Relaxed structures: Fm-3m Ag(111) on I-42d CuInTe2(110)

15 cells of Ag(111) on 2 of CuInTe2(110), with [1-32] along [1-11]; the film is strained by +1.3% and −0.7% in the plane and +0.0% along its normal. The learned potential PET-MAD placed the film on the substrate, for up to three pairs of terminations. DFT then relaxed up to 6 Å on each side of the interface, with the rest of the substrate held and the rest of the film rigid, and the same atoms of each slab alone.

The interface (Ag75Cu22In22Te44), relaxed in r2SCAN+rVV10:
163
Lattice="7.5997 0 0 2.5454 14.3344 0 0 0 48" pbc="T T F"
Te 2.293 6.181 7.037
Te 7.366 13.348 7.037
Te 7.584 2.795 7.148
Te 5.057 9.963 7.148
In 7.072 0.182 7.971
Cu 2.158 3.858 7.957
In 4.545 7.349 7.971
Cu 7.23 11.025 7.957
Cu 1.48 7.069 9.301
Cu 6.552 14.236 9.301
Te 3.759 2.514 9.365
Te 8.832 9.681 9.365
In 6.33 3.646 9.496
In 3.803 10.814 9.496
Te 6.535 6.421 9.666
Te 4.008 13.589 9.666
Te 2.629 6.36 11.517
Te 7.701 13.527 11.517
In 2.54 3.551 11.671
Cu 5.075 7.165 11.653
In 7.613 10.718 11.671
Cu 2.548 14.332 11.653
Te 7.515 2.565 11.82
Te 4.988 9.732 11.82
Te 6.252 6.149 13.714
Te 3.724 13.316 13.714
In 3.8 0 13.865
Cu 6.336 3.584 13.865
In 1.273 7.167 13.865
Cu 3.809 10.751 13.865
Te 3.889 2.81 14.015
Te 8.961 9.977 14.015
Te 7.689 2.81 15.91
Te 5.162 9.977 15.91
In 0 0 16.06
Cu 2.536 3.584 16.06
In 5.072 7.167 16.06
Cu 7.609 10.751 16.06
Te 2.452 6.149 16.21
Te 7.524 13.316 16.21
Te 3.715 2.565 18.105
Te 8.788 9.732 18.105
Cu 3.8 0 18.255
In 6.336 3.584 18.255
Cu 1.273 7.167 18.255
In 3.809 10.751 18.255
Te 6.425 6.394 18.405
Te 3.898 13.561 18.405
Te 2.625 6.394 20.3
Te 7.698 13.561 20.3
Cu 0 0 20.45
In 2.536 3.584 20.45
Cu 5.072 7.167 20.45
In 7.609 10.751 20.45
Te 7.515 2.565 20.6
Te 4.988 9.732 20.6
Te 6.252 6.149 22.495
Te 3.724 13.316 22.495
In 3.8 0 22.645
Cu 6.336 3.584 22.645
In 1.273 7.167 22.645
Cu 3.809 10.751 22.645
Te 3.889 2.81 22.796
Te 8.961 9.977 22.796
Te 5.185 9.933 24.626
Te 7.707 2.815 24.654
Cu 2.522 3.627 24.793
Cu 7.594 10.757 24.807
In 0.019 0.008 24.874
In 5.08 7.123 24.899
Te 2.421 6.163 25.014
Te 7.538 13.302 24.97
Te 3.753 2.565 26.76
Te 8.763 9.695 26.808
Cu 3.762 0.023 26.929
In 3.738 10.761 26.865
In 6.348 3.591 26.99
Cu 8.767 7.147 27.025
Te 3.896 13.541 27.246
Te 6.329 6.396 27.349
Te 7.609 13.567 29.015
Te 2.431 6.327 29.136
Te 7.766 2.497 29.17
Te 5.1 9.863 29.153
In 3.032 3.401 29.341
Cu 4.847 7.279 29.337
In 7.983 10.722 29.313
Cu 10.103 14.16 29.335
Ag 4.881 2.923 31.519
Ag 5.468 5.788 31.529
Ag 8.169 6.726 31.46
Ag 3.731 10.61 31.522
Ag 9.19 12.476 31.495
Ag 4.207 13.462 31.472
Ag 4.356 0.052 31.571
Ag 7.08 0.994 31.646
Ag 7.575 3.904 31.62
Ag 3.29 7.726 31.567
Ag 6.03 8.566 31.596
Ag 6.427 11.539 31.643
Ag 2.22 1.938 31.655
Ag 2.745 4.837 31.722
Ag 8.689 9.591 31.664
Ag 2.771 0.366 33.927
Ag 5.453 1.354 33.91
Ag 0.569 2.306 33.948
Ag 5.965 4.212 33.91
Ag 1.083 5.17 33.937
Ag 6.527 7.068 33.896
Ag 1.627 8.018 33.912
Ag 4.305 9.009 33.897
Ag 7 9.945 33.949
Ag 2.131 10.919 33.919
Ag 4.811 11.87 33.908
Ag 7.525 12.818 33.926
Ag 2.623 13.758 33.909
Ag 3.28 3.252 33.963
Ag 3.82 6.147 33.956
Ag 1.12 0.734 36.264
Ag 3.823 1.69 36.264
Ag 6.526 2.646 36.264
Ag 1.629 3.601 36.264
Ag 4.332 4.557 36.264
Ag 7.035 5.512 36.264
Ag 2.138 6.468 36.264
Ag 4.841 7.424 36.264
Ag 7.544 8.379 36.264
Ag 2.647 9.335 36.264
Ag 5.35 10.291 36.264
Ag 8.053 11.246 36.264
Ag 3.156 12.202 36.264
Ag 5.859 13.157 36.264
Ag 8.562 14.113 36.264
Ag 4.382 0.1 38.611
Ag 7.085 1.056 38.611
Ag 2.188 2.012 38.611
Ag 4.891 2.967 38.611
Ag 7.594 3.923 38.611
Ag 2.697 4.878 38.611
Ag 5.4 5.834 38.611
Ag 8.103 6.79 38.611
Ag 3.207 7.745 38.611
Ag 5.909 8.701 38.611
Ag 8.612 9.656 38.611
Ag 3.716 10.612 38.611
Ag 6.419 11.568 38.611
Ag 9.121 12.523 38.611
Ag 4.225 13.479 38.611
Ag 2.747 0.428 40.966
Ag 5.449 1.384 40.966
Ag 0.553 2.339 40.966
Ag 3.256 3.295 40.966
Ag 5.959 4.251 40.966
Ag 1.062 5.206 40.966
Ag 3.765 6.162 40.966
Ag 6.468 7.117 40.966
Ag 1.571 8.073 40.966
Ag 4.274 9.029 40.966
Ag 6.977 9.984 40.966
Ag 2.08 10.94 40.966
Ag 4.783 11.896 40.966
Ag 7.486 12.851 40.966
Ag 2.589 13.807 40.966

The strained slab of Fm-3m Ag(111) alone (Ag75), relaxed in r2SCAN+rVV10:
75
Lattice="7.5997 0 0 2.5454 14.3344 0 0 0 23.04" pbc="T T F"
Ag 4.421 0.05 6.825
Ag 7.125 1.007 6.825
Ag 2.228 1.964 6.824
Ag 4.933 2.916 6.825
Ag 7.636 3.874 6.823
Ag 2.74 4.829 6.827
Ag 5.443 5.782 6.825
Ag 8.146 6.74 6.827
Ag 3.25 7.696 6.819
Ag 5.951 8.652 6.826
Ag 8.655 9.608 6.827
Ag 3.756 10.562 6.826
Ag 6.461 11.518 6.827
Ag 9.162 12.475 6.826
Ag 4.265 13.43 6.826
Ag 2.783 0.39 9.179
Ag 5.486 1.343 9.179
Ag 0.589 2.302 9.18
Ag 3.293 3.255 9.179
Ag 5.996 4.215 9.181
Ag 1.099 5.169 9.179
Ag 3.803 6.125 9.178
Ag 6.506 7.081 9.178
Ag 1.61 8.035 9.18
Ag 4.311 8.988 9.181
Ag 7.014 9.946 9.182
Ag 2.118 10.902 9.181
Ag 4.819 11.857 9.18
Ag 7.522 12.812 9.181
Ag 2.625 13.769 9.18
Ag 1.138 0.733 11.52
Ag 3.841 1.689 11.52
Ag 6.544 2.645 11.52
Ag 1.647 3.6 11.52
Ag 4.35 4.556 11.52
Ag 7.053 5.511 11.52
Ag 2.156 6.467 11.52
Ag 4.859 7.423 11.52
Ag 7.562 8.378 11.52
Ag 2.665 9.334 11.52
Ag 5.368 10.29 11.52
Ag 8.071 11.245 11.52
Ag 3.175 12.201 11.52
Ag 5.877 13.156 11.52
Ag 8.58 14.112 11.52
Ag 4.4 0.099 13.866
Ag 7.103 1.055 13.866
Ag 2.207 2.01 13.866
Ag 4.91 2.966 13.866
Ag 7.612 3.922 13.866
Ag 2.716 4.877 13.866
Ag 5.419 5.833 13.866
Ag 8.121 6.789 13.866
Ag 3.225 7.744 13.866
Ag 5.928 8.7 13.866
Ag 8.631 9.655 13.866
Ag 3.734 10.611 13.866
Ag 6.437 11.567 13.866
Ag 9.14 12.522 13.866
Ag 4.243 13.478 13.866
Ag 2.765 0.427 16.221
Ag 5.468 1.383 16.221
Ag 0.571 2.338 16.221
Ag 3.274 3.294 16.221
Ag 5.977 4.25 16.221
Ag 1.08 5.205 16.221
Ag 3.783 6.161 16.221
Ag 6.486 7.116 16.221
Ag 1.589 8.072 16.221
Ag 4.292 9.028 16.221
Ag 6.995 9.983 16.221
Ag 2.098 10.939 16.221
Ag 4.801 11.895 16.221
Ag 7.504 12.85 16.221
Ag 2.607 13.806 16.221
